Relaxed point defects in SrBi2Ta2O9 (Cmc21)

Each is one defect in a periodic cell, named by the atoms that it adds and removes. Nearby atoms may have rearranged, and its site needn't be the most stable one. Unless it was free, the lattice is the bulk crystal's, which may come from another functional.

O in place of one Bi atom (Bi15O73Sr8Ta16, charge +2, atomic moments summing to 0.9 μB), loosely relaxed in r2SCAN:
112
Lattice="0 0 -11.1166 0 11.1051 -5.5583 12.5642 -2.7763 0" pbc="T T T"
O 10.353 8.43 -15.522
O 1.688 8.394 -15.425
O 6.261 8.442 -15.157
O 0.003 6.748 -14.181
O 8.64 4.636 -14.077
Ta 10.504 4.237 -14.015
Ta 2.056 6.994 -14.012
Sr 12.557 7.029 -14.03
O 3.93 7.396 -14.028
Bi 7.579 6.759 -13.567
Bi 5.087 3.906 -13.492
Bi 4.96 9.463 -13.44
O 10.583 2.76 -12.763
O 1.955 5.548 -12.704
O 10.441 8.249 -12.737
O 1.702 2.765 -12.639
O 10.917 5.54 -12.625
O 1.628 8.333 -12.632
O 6.536 2.742 -12.468
O 6.295 5.479 -12.341
O 6.293 8.214 -12.297
O 8.612 1.091 -11.746
O 4.001 4.037 -11.496
O 8.616 6.43 -11.371
O 3.918 9.4 -11.399
Ta 10.484 1.41 -11.278
Ta 2.179 4.168 -11.251
Sr 0.03 1.43 -11.179
O 12.506 1.578 -11.199
Sr 12.561 4.136 -11.206
Ta 10.495 6.958 -11.213
O 12.495 7.214 -11.18
Ta 2.065 9.723 -11.229
Bi 7.479 -1.472 -10.95
Bi 7.664 4.42 -10.884
Bi 5.063 6.959 -10.755
O 5.939 1.377 -10.282
O 10.349 2.884 -10.002
O 10.26 8.455 -9.968
O 2.124 0.049 -9.89
O 10.628 0.09 -9.864
O 2.094 5.619 -9.942
O 1.703 8.371 -9.857
O 1.863 2.827 -9.841
O 10.819 5.617 -9.833
O 6.325 0.237 -9.597
O 6.346 2.473 -9.616
O 6.288 5.517 -9.608
O 6.294 8.319 -9.532
O 12.484 -1.529 -8.603
Sr 12.554 1.366 -8.485
O 12.523 3.911 -8.535
Ta 10.451 4.173 -8.455
O 8.58 4.537 -8.543
O 3.949 7.262 -8.501
Ta 10.423 -1.355 -8.442
O 8.549 -1.006 -8.382
Ta 2.171 1.431 -8.427
Ta 2.078 6.955 -8.449
Sr -0.001 9.725 -8.422
O 3.951 1.719 -8.086
Bi 7.541 6.611 -7.989
Bi 4.917 9.397 -7.978
Bi 7.792 1.12 -7.759
Bi 4.951 3.87 -7.82
O 10.398 2.68 -7.2
O 2.084 5.498 -7.157
O 10.324 8.297 -7.203
O 1.92 -0.038 -7.134
O 10.859 -0.018 -7.067
O 1.623 2.776 -7.069
O 10.823 5.517 -7.076
O 1.669 8.309 -7.094
O 6.313 -0.098 -6.693
O 6.385 2.688 -6.737
O 6.225 5.431 -6.741
O 6.304 8.181 -6.731
O 3.947 3.789 -5.839
O 8.586 6.545 -5.761
O 12.523 7.232 -5.756
O 3.912 9.246 -5.831
O 8.65 0.945 -5.721
Sr 0.008 1.396 -5.688
Ta 2.066 4.166 -5.672
Sr 12.557 4.219 -5.676
O -0.001 4.475 -5.709
Ta 10.45 6.97 -5.687
Ta 2.109 9.743 -5.669
Ta 10.519 1.405 -5.642
Bi 5.13 1.455 -5.284
Bi 7.544 -1.335 -5.171
Bi 7.622 4.351 -5.169
Bi 4.994 7.038 -5.179
O 2.102 0.07 -4.362
O 10.394 2.897 -4.414
O 2.175 5.619 -4.363
O 10.939 0.075 -4.296
O 1.693 2.822 -4.291
O 10.854 5.649 -4.304
O 6.553 2.59 -3.991
O 6.282 5.6 -3.985
O 6.222 -0.024 -3.948
O 12.488 -1.651 -2.981
O 8.632 -0.642 -2.989
O 3.983 1.755 -2.998
Ta 10.527 -1.327 -2.894
Ta 2.164 1.423 -2.895
Sr 0.034 4.218 -2.859
Bi 7.325 1.064 -2.367
O 2.082 -0.033 -1.599
O 10.932 -0.039 -1.509
O 6.234 -0.298 -1.234

O in place of one Bi atom (Bi15O73Sr8Ta16, charge -2, atomic moments summing to 0.9 μB), loosely relaxed in r2SCAN:
112
Lattice="0 0 -11.1166 0 11.1051 -5.5583 12.5642 -2.7763 0" pbc="T T T"
O 10.436 8.381 -15.496
O 1.676 8.349 -15.405
O 6.22 8.332 -15.167
O 12.515 3.922 -14.126
O 8.613 4.595 -14.105
O 3.911 7.236 -14.095
Ta 10.446 4.185 -14.018
Ta 2.074 6.951 -14.011
Sr 0.002 9.738 -14.003
Bi 7.485 6.894 -13.731
Bi 5.052 9.621 -13.655
Bi 5.02 3.97 -13.615
O 10.427 2.695 -12.723
O 1.913 5.513 -12.701
O 10.599 8.225 -12.724
O 1.702 2.738 -12.618
O 10.883 5.475 -12.608
O 1.673 8.287 -12.624
O 6.484 2.923 -12.529
O 6.21 5.616 -12.473
O 6.287 8.291 -12.407
O 3.957 4.089 -11.502
O 8.619 0.887 -11.419
O 8.616 6.611 -11.449
O 3.926 9.37 -11.29
Sr 0.009 1.393 -11.193
Ta 10.444 1.369 -11.23
O 12.5 1.563 -11.219
Sr 12.556 4.121 -11.194
Ta 2.152 4.157 -11.244
Ta 10.476 6.913 -11.232
O 12.54 7.121 -11.204
Ta 2.096 9.69 -11.221
Bi 7.524 4.514 -11.111
Bi 7.448 -1.181 -10.856
Bi 5.014 7.136 -10.852
O 10.447 8.377 -9.951
O 2.151 0.018 -9.873
O 10.359 2.821 -9.933
O 5.985 3.1 -9.882
O 2.043 5.591 -9.923
O 10.753 0.027 -9.819
O 7.125 2.401 -9.801
O 1.839 2.803 -9.838
O 10.778 5.564 -9.84
O 1.687 8.339 -9.843
O 6.307 5.717 -9.707
O 6.246 8.426 -9.572
O 6.319 -0.119 -9.372
O 0.004 1.183 -8.579
Sr 12.549 1.385 -8.468
O 12.514 3.911 -8.512
O 3.924 7.261 -8.544
Ta 10.474 -1.399 -8.435
Ta 2.129 1.4 -8.43
Ta 10.398 4.161 -8.434
O 8.585 4.592 -8.399
Ta 2.087 6.946 -8.445
Sr 12.549 6.921 -8.431
O 8.623 -1.166 -8.313
O 3.916 1.765 -8.113
Bi 7.483 6.692 -8.053
Bi 5.005 9.558 -7.997
Bi 7.611 1.012 -7.942
Bi 4.844 3.881 -7.884
O 10.411 2.67 -7.158
O 2.066 5.477 -7.153
O 10.462 8.24 -7.173
O 1.976 -0.067 -7.12
O 1.586 2.743 -7.056
O 1.678 8.282 -7.067
O 10.885 -0.055 -7.045
O 10.874 5.495 -7.049
O 6.31 2.658 -6.899
O 6.206 5.432 -6.814
O 6.234 8.198 -6.8
O 6.211 -0.096 -6.689
O 3.899 3.782 -5.833
O 8.602 6.559 -5.771
O 3.924 9.251 -5.755
O 8.618 0.935 -5.654
Ta 10.448 1.354 -5.652
O 12.542 1.661 -5.7
Ta 2.019 4.134 -5.667
Sr 12.547 4.167 -5.657
Ta 10.437 6.923 -5.679
Ta 2.106 9.712 -5.654
O 0.009 9.973 -5.713
Sr 12.56 -1.453 -5.647
Bi 5.039 1.466 -5.279
Bi 7.51 4.3 -5.292
Bi 4.965 7.058 -5.29
Bi 7.529 -1.254 -5.161
O 2.101 0.038 -4.35
O 10.407 2.829 -4.38
O 2.089 5.579 -4.362
O 10.909 0.025 -4.274
O 1.672 2.798 -4.282
O 10.853 5.6 -4.289
O 6.294 2.822 -4.153
O 6.263 5.616 -4.085
O 6.219 0.053 -3.985
O 8.63 -1.063 -3.026
O 3.943 1.77 -3.034
Ta 10.473 -1.385 -2.889
O 0.01 1.11 -2.945
Ta 2.114 1.388 -2.88
Sr 12.554 1.404 -2.851
Bi 7.489 1.251 -2.403
O 2.127 -0.065 -1.575
O 10.883 -0.071 -1.505
O 6.278 -0.162 -1.282

Sr in place of one O atom (Bi16O71Sr9Ta16, charge +2), loosely relaxed in r2SCAN:
112
Lattice="0 0 -11.1166 0 11.1051 -5.5583 12.5642 -2.7763 0" pbc="T T T"
O 10.336 8.439 -15.517
O 1.688 8.396 -15.362
O 6.289 8.222 -15.112
O 8.569 4.544 -14.196
O 12.494 3.945 -14.076
O 3.924 7.23 -14.121
Ta 10.419 4.174 -13.987
Ta 2.076 6.932 -13.992
Sr 12.502 6.937 -13.956
Bi 5.045 9.59 -13.636
Bi 5.13 3.957 -13.527
Bi 7.51 6.793 -13.542
O 10.362 2.677 -12.735
O 1.971 5.507 -12.687
O 10.529 8.214 -12.736
O 1.635 2.745 -12.602
O 6.683 2.812 -12.613
O 10.75 5.469 -12.571
O 1.679 8.268 -12.616
O 6.257 8.251 -12.355
O 6.251 5.522 -12.317
O 3.892 3.822 -11.394
Sr 3.447 1.329 -11.271
O 8.58 6.73 -11.253
O 12.547 7.156 -11.298
O 3.932 9.344 -11.318
Sr 12.425 -1.37 -11.196
Ta 10.367 1.42 -11.179
O 12.429 1.601 -11.232
Ta 2.053 4.181 -11.226
Sr 12.514 4.152 -11.201
Ta 10.499 6.955 -11.203
Ta 2.091 9.653 -11.225
O 8.441 1.198 -11.083
Bi 6.321 1.511 -10.852
Bi 7.573 -1.596 -10.802
Bi 4.988 7.116 -10.792
Bi 7.767 4.608 -10.723
O 10.508 8.423 -9.953
O 1.725 2.754 -9.909
O 10.375 2.925 -9.95
O 2.037 5.603 -9.896
O 10.704 0.071 -9.789
O 10.866 5.619 -9.83
O 1.656 8.353 -9.848
O 6.275 5.689 -9.555
O 6.243 8.425 -9.562
O 6.468 -0.25 -9.484
O 6.765 3.031 -9.38
O 3.879 1.493 -8.75
O 12.546 -1.626 -8.539
Sr 12.538 1.379 -8.451
O 12.501 3.921 -8.477
O 8.665 4.804 -8.526
O 3.921 7.33 -8.535
Ta 10.426 -1.391 -8.413
Ta 2.061 1.369 -8.377
Ta 10.487 4.2 -8.406
Ta 2.096 6.958 -8.448
Sr 12.528 6.996 -8.431
O 8.582 -1.174 -8.236
Bi 5.199 3.962 -8.101
Bi 7.552 6.787 -7.954
Bi 5.094 9.608 -8.019
Bi 7.726 1.073 -7.792
O 2.064 -0.121 -7.194
O 10.324 2.694 -7.186
O 10.416 8.239 -7.175
O 1.682 2.801 -7.098
O 2.055 5.555 -7.106
O 1.635 8.348 -7.104
O 10.849 -0.048 -7.042
O 10.875 5.51 -7.003
O 6.31 2.61 -6.796
O 6.245 5.453 -6.801
O 6.197 -0.082 -6.749
O 6.207 8.268 -6.672
O 3.964 3.844 -5.774
O 8.552 6.59 -5.758
O 8.588 0.957 -5.704
O 12.498 1.636 -5.737
Ta 2.138 4.168 -5.69
Ta 1.985 9.63 -5.663
Sr 12.52 -1.393 -5.65
Ta 10.497 1.38 -5.648
Sr 12.532 4.133 -5.619
Ta 10.433 6.925 -5.635
O 12.49 7.211 -5.625
O 3.84 9.806 -5.641
Bi 5.052 1.498 -5.354
Bi 7.527 -1.378 -5.272
Bi 7.585 4.3 -5.202
Bi 4.991 6.913 -5.181
O 2.042 0.051 -4.383
O 10.396 2.867 -4.403
O 2.047 5.615 -4.365
O 1.688 2.829 -4.309
O 10.8 5.618 -4.251
O 10.815 0.083 -4.241
O 6.236 0.035 -4.074
O 6.336 2.736 -4.095
O 6.227 5.534 -4.017
O 8.568 -1.115 -3.156
Ta 2.019 1.407 -2.961
O 12.483 -1.539 -2.949
Ta 10.418 -1.376 -2.873
Bi 7.654 1.188 -2.84
Sr 12.51 1.399 -2.841
O 3.871 1.681 -2.731
O 1.902 0.012 -1.555
O 6.567 -0.18 -1.381
O 10.623 -0.042 -1.45

Sr in place of one O atom (Bi16O71Sr9Ta16, charge +4), loosely relaxed in r2SCAN:
112
Lattice="0 0 -11.1166 0 11.1051 -5.5583 12.5642 -2.7763 0" pbc="T T T"
Bi 7.492 9.382 -16.521
O 1.778 8.336 -15.453
O 10.345 8.376 -15.43
O 6.266 8.109 -15.195
O 8.593 4.513 -14.239
O 12.519 3.993 -14.126
Ta 10.449 4.185 -14.024
Ta 2.108 6.963 -14.02
O 3.953 7.224 -13.996
Sr 12.518 6.941 -13.926
Bi 7.532 6.709 -13.659
Bi 5.115 3.913 -13.579
Bi 5.058 9.455 -13.616
O 10.435 2.783 -12.653
O 1.893 5.552 -12.672
O 1.7 8.318 -12.652
O 1.67 2.746 -12.593
O 6.642 2.772 -12.626
O 10.768 5.537 -12.631
O 10.648 8.293 -12.649
O 6.284 5.488 -12.358
O 6.319 8.201 -12.394
O 3.874 3.937 -11.395
O 3.97 9.333 -11.37
Sr 3.479 1.506 -11.289
O 8.594 6.737 -11.277
O 0.027 9.886 -11.252
Sr 12.371 -1.25 -11.223
O 8.45 1.224 -11.169
Ta 10.367 1.437 -11.198
O 12.43 1.566 -11.203
Ta 2.021 4.243 -11.242
Sr 12.516 4.176 -11.232
Ta 10.488 6.942 -11.216
Ta 2.122 9.662 -11.237
Bi 6.364 1.43 -10.854
Bi 5.022 7.004 -10.899
Bi 7.766 4.55 -10.784
O 2.263 -0.054 -9.88
O 1.749 2.748 -9.926
O 10.406 2.867 -9.859
O 1.975 5.591 -9.858
O 10.848 5.567 -9.869
O 10.565 8.345 -9.863
O 10.655 0.043 -9.812
O 1.713 8.333 -9.847
O 6.304 5.672 -9.631
O 6.267 8.376 -9.645
O 6.516 -0.362 -9.546
O 6.753 3.014 -9.438
O 0.039 1.156 -8.603
O 3.93 1.776 -8.587
O 3.965 7.266 -8.6
Sr 12.55 1.427 -8.468
O 8.654 4.789 -8.51
Sr 12.523 6.957 -8.535
Ta 10.444 -1.381 -8.411
Ta 2.072 1.421 -8.377
O 12.517 4.009 -8.404
Ta 10.485 4.211 -8.398
Ta 2.142 6.978 -8.448
Bi 5.107 9.587 -8.279
Bi 5.116 3.814 -8.145
Bi 7.489 6.719 -8.053
O 8.636 -1.159 -8.042
Bi 7.766 1.002 -7.818
O 2.08 -0.009 -7.08
O 10.949 -0.002 -7.078
O 1.677 2.78 -7.08
O 10.381 2.758 -7.092
O 2.082 5.55 -7.1
O 10.411 8.321 -7.067
O 10.85 5.603 -7.02
O 1.803 8.352 -7.038
O 6.231 -0.128 -6.774
O 6.324 2.581 -6.814
O 6.235 5.438 -6.789
O 6.05 8.262 -6.727
O 3.973 3.801 -5.822
Sr 12.552 -1.437 -5.674
O 8.637 0.917 -5.736
Ta 10.54 1.348 -5.654
O 12.554 1.64 -5.696
Sr 12.524 4.115 -5.657
Ta 2.153 4.183 -5.694
O 8.459 6.645 -5.697
Ta 1.742 9.75 -5.662
Ta 10.283 6.926 -5.643
O 12.504 7.282 -5.641
Bi 7.586 -1.433 -5.375
Bi 5.051 1.432 -5.419
Bi 7.56 4.169 -5.262
Bi 5.029 6.722 -5.297
O 2.095 0.001 -4.312
O 10.891 0.003 -4.273
O 1.714 2.787 -4.319
O 10.439 2.776 -4.325
O 2.13 5.558 -4.319
O 10.828 5.617 -4.309
O 6.248 -0.032 -4.123
O 6.336 2.664 -4.134
O 6.237 5.422 -4.042
O 8.592 -1.141 -3.161
Ta 2.039 1.429 -2.984
Ta 10.423 -1.382 -2.881
Sr 12.519 1.427 -2.874
Bi 7.637 1.148 -2.843
O 0.001 1.166 -2.833
O 3.894 1.723 -2.72
O 2.163 -0.05 -1.497
O 10.644 0.026 -1.503
O 6.505 -0.239 -1.444

Sr in place of one O atom (Bi16O71Sr9Ta16, charge +3, atomic moments summing to 0.5 μB), loosely relaxed in r2SCAN:
112
Lattice="0 0 -11.1166 0 11.1051 -5.5583 12.5642 -2.7763 0" pbc="T T T"
O 10.328 8.428 -15.497
O 1.685 8.401 -15.363
O 6.29 8.237 -15.123
O 8.569 4.533 -14.196
O 12.503 3.948 -14.072
O 3.924 7.254 -14.113
Ta 10.415 4.175 -13.991
Sr 12.496 6.926 -13.951
Ta 2.076 6.957 -13.985
Bi 5.049 9.599 -13.642
Bi 5.13 3.96 -13.527
Bi 7.511 6.799 -13.549
O 10.369 2.695 -12.716
O 1.981 5.498 -12.7
O 10.576 8.235 -12.72
O 1.622 2.739 -12.605
O 6.679 2.812 -12.604
O 10.752 5.484 -12.587
O 1.679 8.27 -12.604
O 6.261 8.258 -12.362
O 6.254 5.523 -12.316
O 3.883 3.794 -11.404
Sr 3.411 1.301 -11.263
Ta 2.046 4.169 -11.26
O 8.578 6.735 -11.269
O 12.551 7.146 -11.265
O 3.933 9.354 -11.325
Sr 12.381 -1.346 -11.224
Ta 10.353 1.425 -11.176
O 12.432 1.592 -11.229
Sr 12.502 4.154 -11.205
Ta 10.49 6.954 -11.208
Ta 2.092 9.664 -11.226
O 8.435 1.215 -11.091
Bi 7.569 -1.602 -10.844
Bi 6.313 1.51 -10.841
Bi 4.992 7.121 -10.812
Bi 7.764 4.602 -10.731
O 1.719 2.725 -9.917
O 10.386 2.91 -9.925
O 2.038 5.578 -9.909
O 10.504 8.405 -9.934
O 10.689 0.065 -9.792
O 10.849 5.61 -9.842
O 1.68 8.345 -9.842
O 6.274 5.69 -9.559
O 6.243 8.426 -9.569
O 6.509 -0.246 -9.487
O 6.756 3.026 -9.385
O 3.837 1.443 -8.772
O 0.021 1.128 -8.598
Sr 12.521 1.4 -8.453
O 12.515 3.933 -8.486
O 8.664 4.797 -8.504
Ta 2.105 6.919 -8.486
Sr 12.513 6.992 -8.469
O 3.923 7.304 -8.54
Ta 10.411 -1.388 -8.41
Ta 10.485 4.212 -8.403
Ta 2.025 1.426 -8.343
O 8.591 -1.174 -8.18
Bi 5.201 3.986 -8.094
Bi 5.102 9.618 -8.053
Bi 7.547 6.787 -7.971
Bi 7.729 1.087 -7.798
O 2.041 -0.115 -7.194
O 10.357 2.711 -7.163
O 10.45 8.258 -7.153
O 10.891 -0.044 -7.054
O 1.702 2.773 -7.057
O 2.06 5.522 -7.132
O 1.654 8.3 -7.081
O 10.906 5.538 -7.009
O 6.315 2.616 -6.795
O 6.25 5.458 -6.803
O 6.209 -0.073 -6.747
O 6.205 8.271 -6.691
O 3.97 3.859 -5.77
O 8.556 6.604 -5.762
O 8.605 0.956 -5.713
Ta 10.506 1.373 -5.651
O 12.526 1.623 -5.72
Ta 2.153 4.204 -5.658
Ta 1.944 9.593 -5.727
Sr 12.508 -1.401 -5.627
Sr 12.512 4.115 -5.611
Ta 10.42 6.927 -5.633
O 12.525 7.243 -5.562
O 3.783 9.85 -5.595
Bi 5.054 1.494 -5.36
Bi 7.538 -1.376 -5.286
Bi 7.576 4.293 -5.202
Bi 4.989 6.919 -5.178
O 2.048 0.049 -4.369
O 10.42 2.843 -4.386
O 2.072 5.639 -4.371
O 1.718 2.838 -4.291
O 10.8 5.608 -4.265
O 10.811 0.067 -4.249
O 6.24 0.037 -4.072
O 6.338 2.731 -4.094
O 6.227 5.54 -4.019
O 8.561 -1.129 -3.147
O 12.484 -1.534 -2.961
Ta 2.011 1.414 -2.966
Ta 10.406 -1.375 -2.878
Bi 7.656 1.192 -2.828
Sr 12.488 1.403 -2.844
O 3.861 1.658 -2.698
O 1.855 0.006 -1.534
O 10.607 -0.028 -1.459
O 6.555 -0.179 -1.378

Sr in place of one O atom (Bi16O71Sr9Ta16, charge +5, atomic moments summing to 0.9 μB), loosely relaxed in r2SCAN:
112
Lattice="0 0 -11.1166 0 11.1051 -5.5583 12.5642 -2.7763 0" pbc="T T T"
Bi 7.484 9.343 -16.512
O 1.797 8.349 -15.452
O 10.368 8.388 -15.445
O 6.257 8.123 -15.182
O 8.582 4.5 -14.211
O 12.533 4.005 -14.137
Ta 10.445 4.192 -14.023
Ta 2.093 6.965 -14.015
O 3.951 7.242 -13.974
Sr 12.511 6.949 -13.932
Bi 7.518 6.702 -13.663
Bi 5.062 3.918 -13.574
Bi 4.976 9.416 -13.545
O 10.482 2.784 -12.664
O 1.912 5.544 -12.678
O 10.615 8.299 -12.659
O 1.694 2.739 -12.583
O 6.572 2.719 -12.596
O 10.769 5.542 -12.63
O 1.692 8.32 -12.649
O 6.28 5.467 -12.362
O 6.299 8.179 -12.375
O 3.904 3.935 -11.414
O 3.96 9.32 -11.385
Sr 3.563 1.497 -11.273
O 8.584 6.722 -11.265
O 0.02 9.898 -11.255
Sr 12.404 -1.267 -11.217
O 8.535 1.198 -11.208
Ta 10.451 1.44 -11.206
O 12.475 1.574 -11.205
Ta 2.049 4.238 -11.239
Sr 12.521 4.186 -11.231
Ta 10.484 6.95 -11.218
Ta 2.102 9.669 -11.23
Bi 6.521 1.404 -10.89
Bi 5.011 6.959 -10.893
Bi 7.772 4.581 -10.795
O 2.266 -0.032 -9.887
O 1.781 2.752 -9.925
O 10.443 2.872 -9.871
O 2.008 5.597 -9.862
O 10.838 5.578 -9.865
O 10.551 8.361 -9.873
O 10.707 0.051 -9.814
O 1.703 8.339 -9.845
O 6.421 -0.318 -9.633
O 6.3 5.655 -9.626
O 6.254 8.355 -9.646
O 6.697 2.976 -9.476
O 0.041 1.163 -8.591
O 3.932 1.782 -8.557
O 3.962 7.313 -8.594
Sr 12.557 1.426 -8.456
O 8.632 4.747 -8.53
Sr 12.51 6.956 -8.524
Ta 10.433 -1.371 -8.423
Ta 2.067 1.417 -8.376
O 12.526 4.019 -8.396
Ta 10.483 4.207 -8.403
Ta 2.132 6.98 -8.446
Bi 5.057 9.528 -8.294
O 8.605 -1.144 -8.139
Bi 5.057 3.791 -8.104
Bi 7.483 6.693 -8.045
Bi 7.749 1.014 -7.77
O 2.084 -0.015 -7.082
O 10.917 -0.002 -7.077
O 1.673 2.78 -7.077
O 10.377 2.753 -7.104
O 2.093 5.548 -7.105
O 10.414 8.319 -7.079
O 10.821 5.599 -7.022
O 1.816 8.359 -7.038
O 6.225 -0.147 -6.768
O 6.316 2.587 -6.8
O 6.221 5.446 -6.77
O 6.05 8.28 -6.737
O 3.971 3.789 -5.845
Sr 12.543 -1.426 -5.676
O 8.622 0.937 -5.718
Ta 10.54 1.357 -5.652
O 12.554 1.643 -5.704
Sr 12.522 4.129 -5.657
Ta 2.147 4.182 -5.692
O 8.447 6.691 -5.681
O 12.514 7.271 -5.66
Ta 1.757 9.754 -5.663
Ta 10.281 6.933 -5.644
Bi 7.556 -1.466 -5.378
Bi 5.041 1.428 -5.393
Bi 5.017 6.731 -5.285
Bi 7.54 4.168 -5.243
O 2.11 0.001 -4.309
O 10.888 0.015 -4.271
O 1.718 2.79 -4.315
O 10.441 2.792 -4.334
O 2.146 5.564 -4.325
O 10.817 5.625 -4.307
O 6.237 -0.06 -4.121
O 6.324 2.671 -4.115
O 6.219 5.432 -4.032
O 8.589 -1.108 -3.132
Ta 2.046 1.429 -2.973
Ta 10.434 -1.378 -2.879
Bi 7.647 1.098 -2.9
Sr 12.538 1.432 -2.882
O 0.009 1.162 -2.84
O 3.905 1.746 -2.74
O 2.203 -0.04 -1.49
O 10.701 0.023 -1.508
O 6.471 -0.17 -1.406

Sr in place of one Ta atom (Bi16O72Sr9Ta15, charge -3), loosely relaxed in r2SCAN:
112
Lattice="0 0 -11.1166 0 11.1051 -5.5583 12.5642 -2.7763 0" pbc="T T T"
O 10.318 8.477 -15.596
O 1.702 8.45 -15.357
O 6.279 8.403 -15.115
O 12.498 3.921 -14.111
O 3.935 7.344 -14.059
Ta 10.429 4.183 -13.989
O 8.592 4.631 -14.025
Ta 2.092 6.944 -14.004
Sr 0.027 9.701 -13.922
Bi 5.073 3.988 -13.512
Bi 7.538 6.781 -13.545
Bi 4.975 9.499 -13.488
O 2.105 5.349 -12.901
O 2.2 10.495 -12.911
O 10.353 2.653 -12.808
O 10.327 8.201 -12.777
O 1.745 2.632 -12.581
O 10.843 5.475 -12.572
O 1.648 8.058 -12.493
O 6.366 2.709 -12.341
O 6.282 5.468 -12.339
O 6.284 8.217 -12.32
O 8.628 0.949 -11.371
O 12.494 1.703 -11.412
O 3.983 3.834 -11.282
O 8.596 6.617 -11.319
O 12.53 7.205 -11.315
Ta 10.485 1.386 -11.215
Ta 2.13 4.175 -11.247
Ta 10.455 6.948 -11.217
O 3.977 9.247 -11.242
Ta 2.123 9.686 -11.247
Sr 0.067 1.403 -11.092
Sr 12.517 4.166 -11.146
Bi 7.638 4.392 -10.798
Bi 7.596 -1.252 -10.728
Bi 5.035 7.101 -10.724
Bi 5.098 1.576 -10.619
O 2.226 0.181 -10.357
O 2.109 5.751 -10.088
O 10.371 2.899 -10.012
O 10.444 8.457 -9.998
O 1.562 3.05 -9.887
O 10.851 0.112 -9.805
O 10.821 5.636 -9.811
O 1.619 8.404 -9.784
O 6.317 0.04 -9.598
O 6.5 2.939 -9.621
O 6.345 5.676 -9.577
O 6.301 8.424 -9.538
O 8.579 -0.976 -8.585
O 12.382 -1.733 -8.549
O 12.496 3.872 -8.549
O 8.61 4.592 -8.53
Ta 2.086 6.957 -8.475
O 3.935 7.31 -8.541
Ta 10.484 -1.384 -8.411
Sr 2.354 1.424 -8.374
Sr 12.548 1.38 -8.357
O 4.639 1.772 -8.429
Ta 10.451 4.173 -8.419
Sr 12.543 6.945 -8.404
Bi 7.511 1.149 -7.961
Bi 5.138 3.897 -8.003
Bi 7.575 6.776 -7.976
Bi 5.037 9.559 -7.966
O 10.447 8.182 -7.254
O 10.356 2.639 -7.229
O 2.062 5.455 -7.236
O 1.614 8.212 -7.071
O 10.822 -0.074 -7.006
O 10.852 5.454 -7.023
O 1.415 2.865 -6.851
O 6.29 8.214 -6.787
O 6.259 -0.13 -6.741
O 6.457 2.779 -6.67
O 6.315 5.496 -6.746
O 3.94 3.771 -5.813
O 8.617 6.582 -5.787
O 12.54 7.201 -5.751
O 3.953 9.241 -5.841
O 8.582 0.954 -5.749
Ta 2.1 4.154 -5.674
Ta 2.114 9.701 -5.713
Sr 12.535 -1.374 -5.59
Ta 10.433 1.414 -5.632
O 12.432 1.755 -5.608
Sr 0.002 6.975 -5.599
Ta 10.462 6.965 -5.646
Bi 7.549 -1.217 -5.182
Bi 5.09 1.577 -5.193
Bi 7.556 4.348 -5.206
Bi 5.044 7.105 -5.241
O 2.128 0.191 -4.583
O 2.071 5.741 -4.477
O 10.257 2.942 -4.441
O 10.819 0.092 -4.23
O 1.715 2.916 -4.193
O 10.833 5.657 -4.248
O 6.285 0.093 -4
O 6.327 2.887 -3.978
O 6.258 5.637 -3.981
O 8.616 -1.039 -2.963
O 0.006 1.139 -3.003
O 3.972 1.728 -3.037
Ta 10.47 -1.374 -2.863
Ta 2.119 1.381 -2.913
Sr 0.008 4.173 -2.852
Bi 7.572 1.201 -2.373
O 2.129 -0.243 -1.861
O 10.884 -0.112 -1.46
O 6.3 -0.125 -1.234
